Relaxed structures: CaHf0.5Ge0.5O3/CaHf0.25Ge0.75O3 on LSAT(001)

Each layer is strained to the substrate's lattice, and an alloy is one ordered cell. In a superlattice, the layers' middles were held while the interfaces relaxed.

Bulk CaHf0.5Ge0.5O3, strained in its (001) plane, started from a⁻a⁻c⁺ tilts (CaHf0.5Ge0.5O3), relaxed in r2SCAN:
{"group": "P2_1/c", "cell": {"a": 5.463, "b": 5.463, "c": 9.431, "beta": 125.11}, "sites": [["Ca", "4e", 0.2604, 0.0389, 0.7521], ["Ge", "2d", 0.5, 0, 0.5], ["Hf", "2a", 0, 0, 0], ["O", "4e", 0.1801, 0.0206, 0.2612], ["O", "4e", 0.2639, 0.7001, 0.0426], ["O", "4e", 0.3452, 0.2192, 0.0424]]}

Bulk CaHf0.5Ge0.5O3, strained in its (001) plane, started from a⁻a⁻c⁻ tilts (CaHf0.5Ge0.5O3), relaxed in r2SCAN:
{"group": "P-1", "cell": {"a": 5.446, "b": 5.463, "c": 5.463, "alpha": 90.0, "beta": 119.76, "gamma": 119.76}, "sites": [["Ca", "2i", 0.4884, 0.2503, 0.7348], ["Ge", "1g", 0, 0.5, 0.5], ["Hf", "1a", 0, 0, 0], ["O", "2i", 0.0113, 0.7932, 0.3153], ["O", "2i", 0.0839, 0.7355, 0.8264], ["O", "2i", 0.4789, 0.6898, 0.6953]]}

Bulk CaHf0.25Ge0.75O3, strained in its (001) plane, started from a⁻a⁻c⁻ tilts (CaHf0.25Ge0.75O3), relaxed in r2SCAN:
{"group": "P-1", "cell": {"a": 5.463, "b": 5.463, "c": 7.521, "alpha": 90.12, "beta": 90.41, "gamma": 90.0}, "sites": [["Ca", "2i", 0.0409, 0.5051, 0.2592], ["Ca", "2i", 0.4668, 0.0077, 0.7391], ["Ge", "1b", 0, 0, 0.5], ["Ge", "1e", 0.5, 0.5, 0], ["Ge", "1h", 0.5, 0.5, 0.5], ["Hf", "1a", 0, 0, 0], ["O", "2i", 0.0162, 0.9273, 0.7351], ["O", "2i", 0.2194, 0.3045, 0.9631], ["O", "2i", 0.221, 0.2826, 0.5413], ["O", "2i", 0.2805, 0.7809, 0.459], ["O", "2i", 0.3024, 0.7787, 0.0373], ["O", "2i", 0.4802, 0.4208, 0.2553]]}

A superlattice of the two layers (24 Ca, 15 Ge, 9 Hf and 72 O atoms), relaxed in r2SCAN:
120
Lattice="5.463 0 0 0 5.463 0 -0.1717 0.1471 45.756" pbc="T T T"
Ge 2.738 2.73 0.022
O 3.789 1.189 0.313
O 4.252 3.819 0.311
O 2.284 2.856 1.92
O 0.395 0.108 1.987
Ca 5.414 2.562 1.969
Ca 2.749 5.251 1.962
O 3.907 1.232 3.454
O 4.257 3.953 3.456
Ge -0.008 0.026 3.755
Ge 2.722 2.756 3.765
O 1.189 1.563 4.07
O 1.536 4.284 4.07
O 5.057 5.414 5.525
Ca 2.692 0.262 5.572
O 3.151 2.663 5.603
Ca 0.029 2.954 5.559
O 1.193 1.704 7.24
O 1.648 4.316 7.242
Hf -0.016 0.053 7.52
Ge 2.715 2.785 7.52
O 3.783 1.254 7.798
O 4.237 3.866 7.8
O 2.279 2.907 9.44
O 0.377 0.156 9.512
Ca 5.401 2.617 9.482
Ca 2.739 5.307 9.469
O 3.895 1.285 10.97
O 4.242 4.009 10.972
Ge -0.024 0.08 11.28
Ge 2.707 2.812 11.28
O 1.172 1.615 11.589
O 1.519 4.338 11.59
O 5.037 5.467 13.048
Ca 2.675 0.317 13.091
O 3.136 2.717 13.121
Ca 0.013 3.006 13.079
O 1.176 1.756 14.766
O 1.631 4.368 14.769
Hf -0.034 0.105 15.047
Ge 2.698 2.837 15.045
O 3.764 1.305 15.323
O 4.22 3.917 15.326
O 0.352 0.203 17.046
Ca 5.383 2.667 17.013
O 2.263 2.956 16.97
Ca 2.721 5.357 17
O 3.875 1.332 18.507
O 4.223 4.054 18.508
Ge -0.043 0.129 18.822
Ge 2.69 2.862 18.812
O 1.154 1.664 19.12
O 1.504 4.385 19.122
Ca 2.662 0.365 20.619
Ca -0.002 3.054 20.612
O 5.02 5.51 20.594
O 3.125 2.761 20.66
O 1.158 1.798 22.277
O 1.624 4.428 22.275
Hf -0.032 0.145 22.605
Ge 2.673 2.886 22.566
O 3.763 1.359 22.877
O 4.205 3.969 22.884
O 2.243 2.992 24.432
Ca 5.358 2.675 24.529
Ca 2.722 5.406 24.489
O 0.375 0.257 24.611
O 3.871 1.241 26.123
O 4.318 4.079 26.126
Ge -0.073 0.15 26.461
Hf 2.66 2.882 26.451
O 1.002 1.683 26.78
O 1.447 4.519 26.784
O 4.938 5.501 28.305
Ca 2.601 0.361 28.406
Ca -0.037 3.09 28.372
O 3.089 2.767 28.474
O 1.117 1.785 29.996
O 1.562 4.412 29.998
Hf -0.094 0.147 30.325
Ge 2.638 2.879 30.325
O 3.713 1.345 30.652
O 4.159 3.972 30.653
O 2.186 2.991 32.168
Ca 2.674 5.398 32.237
O 0.339 0.26 32.34
Ca 5.314 2.666 32.27
O 3.829 1.24 33.854
O 4.274 4.076 33.855
Ge -0.113 0.147 34.183
Hf 2.618 2.879 34.183
O 0.962 1.681 34.51
O 1.408 4.517 34.511
O 4.898 5.498 36.025
Ca 2.563 0.359 36.128
Ca -0.077 3.091 36.095
O 3.051 2.766 36.198
O 1.078 1.786 37.712
O 1.523 4.413 37.713
Hf -0.133 0.148 38.04
Ge 2.598 2.879 38.042
O 3.674 1.345 38.368
O 4.119 3.973 38.37
O 2.146 2.992 39.885
Ca 5.274 2.668 39.987
Ca 2.636 5.397 39.954
O 0.302 0.26 40.054
O 3.791 1.242 41.569
O 4.235 4.078 41.573
Ge -0.151 0.148 41.893
Hf 2.578 2.878 41.904
O 0.922 1.681 42.229
O 1.367 4.519 42.231
O 4.86 5.504 43.736
Ca -0.119 3.088 43.819
Ca 2.517 0.356 43.859
O 2.999 2.769 43.918
O 1.036 1.792 45.458
O 1.476 4.403 45.465
Hf 5.271 0.155 45.737
